Relaxed structures from a DFT study of these cases, among others:
- an antiparallel bilayer of CdI2-type CaCl2 on InSe in AbbA BaC stacking; sites lettered from the bottom, anions in capitals, strained to a common lattice
- an antiparallel bilayer of CdI2-type CaCl2 on InSe in AbbA CbA stacking; sites lettered from the bottom, anions in capitals, strained to a common lattice
- an antiparallel bilayer of CdI2-type CaCl2 on InSe midway between AbbA BaC and AbbA CbA stacking; sites lettered from the bottom, anions in capitals, strained to a common lattice
- an antiparallel bilayer of CdI2-type CaCl2 on InSe in AbbA AcB stacking; sites lettered from the bottom, anions in capitals, strained to a common lattice
- an antiparallel bilayer of CdI2-type CaCl2 on InSe sliding from AbbA BaC to AbbA CbA stacking; sites lettered from the bottom, anions in capitals, strained to a common lattice
- an antiparallel bilayer of CdI2-type CaCl2 on InSe with its upper layer shifted 1/6 of the cell's long diagonal from AbbA AcB stacking; sites lettered from the bottom, anions in capitals, strained to a common lattice
- an antiparallel bilayer of CdI2-type CaCl2 on InSe with its upper layer shifted 5/12 of the cell's long diagonal from AbbA AcB stacking; sites lettered from the bottom, anions in capitals, strained to a common lattice
- an antiparallel bilayer of CdI2-type CaCl2 on InSe with its upper layer shifted 7/12 of the cell's long diagonal from AbbA AcB stacking; sites lettered from the bottom, anions in capitals, strained to a common lattice

They can include metastable forms, forms that only their symmetry keeps from distorting, and reference structures, such as a clean host or a free molecule. Many lattices were held, and may come from another functional.

A free-standing sheet (1 Ca, 2 Cl, 2 In and 2 Se atoms), relaxed in r2SCAN+rVV10:
7
Lattice="3.4865 -2.0129 0 3.4865 2.0129 0 0 0 26" pbc="T T F"
Se 0 0 7
In 2.324 0 8.268
In 2.324 0 11.057
Se 0 0 12.327
Cl 0 0 16.147
Ca 4.649 0 17.584
Cl 2.324 0 19.021

A free-standing sheet (1 Ca, 2 Cl, 2 In and 2 Se atoms), relaxed in r2SCAN+rVV10 with the layers' lateral shift held:
7
Lattice="3.4865 -2.0129 0 3.4865 2.0129 0 0 0 26" pbc="T T F"
Se 0.019 0 7.14
In 2.343 0 8.409
In 2.308 0 11.197
Se 6.952 0 12.466
Cl 1.169 0 15.993
Ca 5.809 0 17.428
Cl 3.482 0 18.865

A free-standing sheet (1 Ca, 2 Cl, 2 In and 2 Se atoms), relaxed in r2SCAN+rVV10:
7
Lattice="3.4865 -2.0129 0 3.4865 2.0129 0 0 0 26" pbc="T T F"
Se 0 0 7.382
In 2.324 0 8.651
In 2.324 0 11.439
Se 0 0 12.705
Cl 2.324 0 15.781
Ca 0 0 17.212
Cl 4.649 0 18.649

A free-standing sheet (1 Ca, 2 Cl, 2 In and 2 Se atoms), relaxed in r2SCAN+rVV10 with the layers' lateral shift held:
7
Lattice="3.4865 -2.0129 0 3.4865 2.0129 0 0 0 26" pbc="T T F"
Se 6.961 0 7.334
In 2.312 0 8.603
In 2.336 0 11.391
Se 0.012 0 12.658
Cl 2.902 0 15.815
Ca 0.582 0 17.247
Cl 5.233 0 18.684

A free-standing sheet (1 Ca, 2 Cl, 2 In and 2 Se atoms), relaxed in r2SCAN+rVV10 with the layers' lateral shift held:
7
Lattice="3.4865 -2.0129 0 3.4865 2.0129 0 0 0 26" pbc="T T F"
Se 6.97 0 7.297
In 2.321 0 8.566
In 2.329 0 11.355
Se 0.002 0 12.622
Cl 3.486 0 15.853
Ca 1.162 0 17.287
Cl 5.811 0 18.724

A free-standing sheet (1 Ca, 2 Cl, 2 In and 2 Se atoms), relaxed in r2SCAN+rVV10 with the layers' lateral shift held:
7
Lattice="3.4865 -2.0129 0 3.4865 2.0129 0 0 0 26" pbc="T T F"
Se 0.006 0 7.329
In 2.331 0 8.597
In 2.32 0 11.386
Se 6.965 0 12.653
Cl 4.071 0 15.82
Ca 1.742 0 17.255
Cl 6.39 0 18.692

A free-standing sheet (1 Ca, 2 Cl, 2 In and 2 Se atoms), relaxed in r2SCAN+rVV10:
7
Lattice="3.4865 -2.0129 0 3.4865 2.0129 0 0 0 26" pbc="T T F"
Se 0 0 7.376
In 2.324 0 8.645
In 2.324 0 11.433
Se 0 0 12.7
Cl 4.649 0 15.786
Ca 2.324 0 17.221
Cl 0 0 18.658

A free-standing sheet (1 Ca, 2 Cl, 2 In and 2 Se atoms), relaxed in r2SCAN+rVV10 with the layers' lateral shift held:
7
Lattice="3.4865 -2.0129 0 3.4865 2.0129 0 0 0 26" pbc="T T F"
Se 6.957 0 7.136
In 2.308 0 8.404
In 2.338 0 11.193
Se 0.019 0 12.462
Cl 5.805 0 15.998
Ca 3.488 0 17.434
Cl 1.167 0 18.871

A free-standing sheet (1 Ca, 2 Cl, 2 In and 2 Se atoms), relaxed in rev-vdW-DF2:
7
Lattice="3.5056 -2.0239 0 3.5056 2.0239 0 0 0 26" pbc="T T F"
Se 0 0 6.998
In 2.337 0 8.29
In 2.337 0 11.093
Se 0 0 12.388
Cl 0 0 16.159
Ca 4.674 0 17.588
Cl 2.337 0 19.016

A free-standing sheet (1 Ca, 2 Cl, 2 In and 2 Se atoms), relaxed in rev-vdW-DF2 with the layers' lateral shift held:
7
Lattice="3.5056 -2.0239 0 3.5056 2.0239 0 0 0 26" pbc="T T F"
Se 0.021 0 7.134
In 2.358 0 8.427
In 2.319 0 11.23
Se 6.988 0 12.523
Cl 1.175 0 16.01
Ca 5.841 0 17.437
Cl 3.501 0 18.866

A free-standing sheet (1 Ca, 2 Cl, 2 In and 2 Se atoms), relaxed in rev-vdW-DF2:
7
Lattice="3.5056 -2.0239 0 3.5056 2.0239 0 0 0 26" pbc="T T F"
Se 0 0 7.371
In 2.337 0 8.663
In 2.337 0 11.466
Se 0 0 12.756
Cl 2.337 0 15.808
Ca 0 0 17.23
Cl 4.674 0 18.658

A free-standing sheet (1 Ca, 2 Cl, 2 In and 2 Se atoms), relaxed in rev-vdW-DF2 with the layers' lateral shift held:
7
Lattice="3.5056 -2.0239 0 3.5056 2.0239 0 0 0 26" pbc="T T F"
Se 7 0 7.32
In 2.325 0 8.612
In 2.348 0 11.416
Se 0.012 0 12.707
Cl 2.918 0 15.844
Ca 0.585 0 17.268
Cl 5.261 0 18.697

A free-standing sheet (1 Ca, 2 Cl, 2 In and 2 Se atoms), relaxed in rev-vdW-DF2 with the layers' lateral shift held:
7
Lattice="3.5056 -2.0239 0 3.5056 2.0239 0 0 0 26" pbc="T T F"
Se 7.007 0 7.292
In 2.333 0 8.585
In 2.342 0 11.388
Se 0.003 0 12.68
Cl 3.506 0 15.871
Ca 1.168 0 17.297
Cl 5.843 0 18.725

A free-standing sheet (1 Ca, 2 Cl, 2 In and 2 Se atoms), relaxed in rev-vdW-DF2 with the layers' lateral shift held:
7
Lattice="3.5056 -2.0239 0 3.5056 2.0239 0 0 0 26" pbc="T T F"
Se 0.007 0 7.32
In 2.344 0 8.612
In 2.332 0 11.415
Se 7.002 0 12.708
Cl 4.094 0 15.842
Ca 1.751 0 17.27
Cl 6.424 0 18.698

A free-standing sheet (1 Ca, 2 Cl, 2 In and 2 Se atoms), relaxed in rev-vdW-DF2:
7
Lattice="3.5056 -2.0239 0 3.5056 2.0239 0 0 0 26" pbc="T T F"
Se 0 0 7.371
In 2.337 0 8.663
In 2.337 0 11.466
Se 0 0 12.758
Cl 4.674 0 15.804
Ca 2.337 0 17.231
Cl 0 0 18.659

A free-standing sheet (1 Ca, 2 Cl, 2 In and 2 Se atoms), relaxed in rev-vdW-DF2 with the layers' lateral shift held:
7
Lattice="3.5056 -2.0239 0 3.5056 2.0239 0 0 0 26" pbc="T T F"
Se 6.993 0 7.133
In 2.319 0 8.425
In 2.353 0 11.228
Se 0.021 0 12.522
Cl 5.836 0 16.012
Ca 3.507 0 17.44
Cl 1.173 0 18.868

A free-standing sheet (1 Ca, 2 Cl, 2 In and 2 Se atoms), relaxed in optB86b-vdW:
7
Lattice="3.4952 -2.018 0 3.4952 2.018 0 0 0 26" pbc="T T F"
Se 0 0 7.001
In 2.33 0 8.298
In 2.33 0 11.096
Se 0 0 12.395
Cl 0 0 16.143
Ca 4.66 0 17.577
Cl 2.33 0 19.01

A free-standing sheet (1 Ca, 2 Cl, 2 In and 2 Se atoms), relaxed in optB86b-vdW with the layers' lateral shift held:
7
Lattice="3.4952 -2.018 0 3.4952 2.018 0 0 0 26" pbc="T T F"
Se 0.023 0 7.135
In 2.353 0 8.432
In 2.309 0 11.23
Se 6.965 0 12.528
Cl 1.172 0 15.997
Ca 5.823 0 17.429
Cl 3.49 0 18.863

A free-standing sheet (1 Ca, 2 Cl, 2 In and 2 Se atoms), relaxed in optB86b-vdW:
7
Lattice="3.4952 -2.018 0 3.4952 2.018 0 0 0 26" pbc="T T F"
Se 0 0 7.367
In 2.33 0 8.664
In 2.33 0 11.462
Se 0 0 12.757
Cl 2.33 0 15.8
Ca 0 0 17.227
Cl 4.66 0 18.66

A free-standing sheet (1 Ca, 2 Cl, 2 In and 2 Se atoms), relaxed in optB86b-vdW with the layers' lateral shift held:
7
Lattice="3.4952 -2.018 0 3.4952 2.018 0 0 0 26" pbc="T T F"
Se 6.978 0 7.319
In 2.317 0 8.616
In 2.343 0 11.413
Se 0.013 0 12.709
Cl 2.909 0 15.834
Ca 0.584 0 17.263
Cl 5.246 0 18.696

A free-standing sheet (1 Ca, 2 Cl, 2 In and 2 Se atoms), relaxed in optB86b-vdW with the layers' lateral shift held:
7
Lattice="3.4952 -2.018 0 3.4952 2.018 0 0 0 26" pbc="T T F"
Se 6.987 0 7.29
In 2.326 0 8.587
In 2.336 0 11.385
Se 0.003 0 12.681
Cl 3.495 0 15.862
Ca 1.165 0 17.292
Cl 5.825 0 18.725

A free-standing sheet (1 Ca, 2 Cl, 2 In and 2 Se atoms), relaxed in optB86b-vdW with the layers' lateral shift held:
7
Lattice="3.4952 -2.018 0 3.4952 2.018 0 0 0 26" pbc="T T F"
Se 0.008 0 7.317
In 2.338 0 8.614
In 2.324 0 11.411
Se 6.98 0 12.708
Cl 4.082 0 15.834
Ca 1.746 0 17.266
Cl 6.405 0 18.699

A free-standing sheet (1 Ca, 2 Cl, 2 In and 2 Se atoms), relaxed in optB86b-vdW:
7
Lattice="3.4952 -2.018 0 3.4952 2.018 0 0 0 26" pbc="T T F"
Se 0 0 7.367
In 2.33 0 8.664
In 2.33 0 11.461
Se 0 0 12.757
Cl 4.66 0 15.798
Ca 2.33 0 17.229
Cl 0 0 18.662

A free-standing sheet (1 Ca, 2 Cl, 2 In and 2 Se atoms), relaxed in optB86b-vdW with the layers' lateral shift held:
7
Lattice="3.4952 -2.018 0 3.4952 2.018 0 0 0 26" pbc="T T F"
Se 6.969 0 7.134
In 2.309 0 8.431
In 2.348 0 11.228
Se 0.024 0 12.527
Cl 5.818 0 15.999
Ca 3.497 0 17.431
Cl 1.17 0 18.865

A free-standing sheet (1 Ca, 2 Cl, 2 In and 2 Se atoms), relaxed in LDA:
7
Lattice="3.4309 -1.9808 0 3.4309 1.9808 0 0 0 26" pbc="T T F"
Se 0 0 7.116
In 2.287 0 8.392
In 2.287 0 11.134
Se 0 0 12.413
Cl 0 0 16.071
Ca 4.574 0 17.478
Cl 2.287 0 18.882

A free-standing sheet (1 Ca, 2 Cl, 2 In and 2 Se atoms), relaxed in LDA with the layers' lateral shift held:
7
Lattice="3.4309 -1.9808 0 3.4309 1.9808 0 0 0 26" pbc="T T F"
Se 0.014 0 7.248
In 2.301 0 8.525
In 2.275 0 11.266
Se 6.846 0 12.544
Cl 1.148 0 15.926
Ca 5.717 0 17.331
Cl 3.428 0 18.736

A free-standing sheet (1 Ca, 2 Cl, 2 In and 2 Se atoms), relaxed in LDA:
7
Lattice="3.4309 -1.9808 0 3.4309 1.9808 0 0 0 26" pbc="T T F"
Se 0 0 7.506
In 2.287 0 8.782
In 2.287 0 11.524
Se 0 0 12.799
Cl 2.287 0 15.69
Ca 0 0 17.09
Cl 4.574 0 18.495

A free-standing sheet (1 Ca, 2 Cl, 2 In and 2 Se atoms), relaxed in LDA with the layers' lateral shift held:
7
Lattice="3.4309 -1.9808 0 3.4309 1.9808 0 0 0 26" pbc="T T F"
Se 6.848 0 7.454
In 2.274 0 8.73
In 2.3 0 11.472
Se 0.014 0 12.748
Cl 2.856 0 15.73
Ca 0.573 0 17.132
Cl 5.149 0 18.537

A free-standing sheet (1 Ca, 2 Cl, 2 In and 2 Se atoms), relaxed in LDA with the layers' lateral shift held:
7
Lattice="3.4309 -1.9808 0 3.4309 1.9808 0 0 0 26" pbc="T T F"
Se 6.857 0 7.417
In 2.283 0 8.693
In 2.293 0 11.435
Se 0.003 0 12.713
Cl 3.431 0 15.768
Ca 1.144 0 17.173
Cl 5.718 0 18.578

A free-standing sheet (1 Ca, 2 Cl, 2 In and 2 Se atoms), relaxed in LDA with the layers' lateral shift held:
7
Lattice="3.4309 -1.9808 0 3.4309 1.9808 0 0 0 26" pbc="T T F"
Se 0.007 0 7.45
In 2.294 0 8.727
In 2.282 0 11.468
Se 6.852 0 12.746
Cl 4.006 0 15.732
Ca 1.715 0 17.138
Cl 6.288 0 18.542

A free-standing sheet (1 Ca, 2 Cl, 2 In and 2 Se atoms), relaxed in LDA:
7
Lattice="3.4309 -1.9808 0 3.4309 1.9808 0 0 0 26" pbc="T T F"
Se 0 0 7.503
In 2.287 0 8.779
In 2.287 0 11.52
Se 0 0 12.798
Cl 4.574 0 15.689
Ca 2.287 0 17.096
Cl 0 0 18.501

A free-standing sheet (1 Ca, 2 Cl, 2 In and 2 Se atoms), relaxed in LDA with the layers' lateral shift held:
7
Lattice="3.4309 -1.9808 0 3.4309 1.9808 0 0 0 26" pbc="T T F"
Se 6.851 0 7.244
In 2.277 0 8.52
In 2.296 0 11.262
Se 0.013 0 12.541
Cl 5.714 0 15.931
Ca 3.432 0 17.337
Cl 1.146 0 18.742

A free-standing sheet (1 Ca, 2 Cl, 2 In and 2 Se atoms), relaxed in r2SCAN+rVV10 with the layers' lateral shift held:
7
Lattice="3.4865 -2.0129 0 3.4865 2.0129 0 0 0 26" pbc="T T F"
Se 3.484 1.991 7.233
In 2.321 -0.022 8.501
In 2.328 0.019 11.29
Se 3.489 -1.988 12.558
Cl 3.486 0.495 15.913
Ca 1.162 0.506 17.348
Cl 5.811 0.509 18.785
